Relaxed crystal structures

AuSnAs (C2), relaxed in r2SCAN:
{"group": "C2", "cell": {"a": 7.828, "b": 6.536, "c": 6.646, "beta": 117.29}, "sites": [["Au", "4c", 0.246, 0, 0.2638], ["Sn", "4c", 0.2011, 0.3746, 0.0841], ["As", "4c", 0.1765, 0.1408, 0.5755]]}

K2AuAs (Cmcm), relaxed in r2SCAN:
{"group": "Cmcm", "cell": {"a": 9.941, "b": 7.59, "c": 6.249}, "sites": [["K", "8g", 0.1719, 0.6522, 0.25], ["Au", "4a", 0, 0, 0], ["As", "4c", 0, 0.2581, 0.25]]}

Na2AuAs (Cmcm), relaxed in r2SCAN:
{"group": "Cmcm", "cell": {"a": 8.792, "b": 7.088, "c": 5.758}, "sites": [["Na", "8g", 0.1792, 0.6538, 0.25], ["Au", "4a", 0, 0, 0], ["As", "4c", 0, 0.29, 0.25]]}

Cs2AuAs (Cmcm), relaxed in r2SCAN:
{"group": "Cmcm", "cell": {"a": 11.136, "b": 7.816, "c": 6.799}, "sites": [["Cs", "8g", 0.17, 0.6571, 0.25], ["Au", "4a", 0, 0, 0], ["As", "4c", 0, 0.2349, 0.25]]}

Cs3Au3As2 (R-3m), relaxed in r2SCAN:
{"group": "R-3m", "cell": {"a": 6.669, "c": 21.104}, "sites": [["Cs", "3b", 0, 0, 0.5], ["Cs", "6c", 0, 0, 0.0874], ["Au", "9e", 0.5, 0, 0], ["As", "6c", 0, 0, 0.2582]]}

Rb3Au3As2 (R-3m), relaxed in r2SCAN:
{"group": "R-3m", "cell": {"a": 6.388, "c": 20.629}, "sites": [["Rb", "3b", 0, 0, 0.5], ["Rb", "6c", 0, 0, 0.0854], ["Au", "9e", 0.5, 0, 0], ["As", "6c", 0, 0, 0.2514]]}

CsAu2As (I41/amd), relaxed in r2SCAN:
{"group": "I4_1/amd", "origin": 2, "cell": {"a": 6.11, "c": 15.202}, "sites": [["As", "4a", 0, 0.75, 0.125], ["Cs", "4b", 0, 0.25, 0.375], ["Au", "8c", 0, 0, 0]]}

RbAu2As (I41/amd), relaxed in r2SCAN:
{"group": "I4_1/amd", "origin": 2, "cell": {"a": 5.871, "c": 15.588}, "sites": [["As", "4a", 0, 0.75, 0.125], ["Rb", "4b", 0, 0.25, 0.375], ["Au", "8c", 0, 0, 0]]}

CsAu2As (R-3m), relaxed in r2SCAN:
{"group": "R-3m", "cell": {"a": 6.67, "c": 23.448}, "sites": [["Cs", "6c", 0, 0, 0.0922], ["Au", "9e", 0.5, 0, 0], ["Au", "3b", 0, 0, 0.5], ["As", "6c", 0, 0, 0.397]]}

Cs5Au7As4 (P-3m1), relaxed in r2SCAN:
{"group": "P-3m1", "cell": {"a": 6.69, "c": 14.525}, "sites": [["Au", "1a", 0, 0, 0], ["Au", "6i", 0.8238, 0.1762, 0.2605], ["As", "2c", 0, 0, 0.1673], ["As", "2d", "1/3", "2/3", 0.623], ["Cs", "2d", "1/3", "2/3", 0.1019], ["Cs", "2d", "1/3", "2/3", 0.3748], ["Cs", "1b", 0, 0, 0.5]]}

CsAu2As (Pnma), relaxed in r2SCAN:
{"group": "Pnma", "cell": {"a": 7.728, "b": 7.785, "c": 8.732}, "sites": [["Cs", "4c", 0.1229, 0.25, 0.3748], ["Au", "4a", 0, 0, 0], ["Au", "4c", 0.4176, 0.25, 0.7443], ["As", "4c", 0.178, 0.25, 0.9283]]}
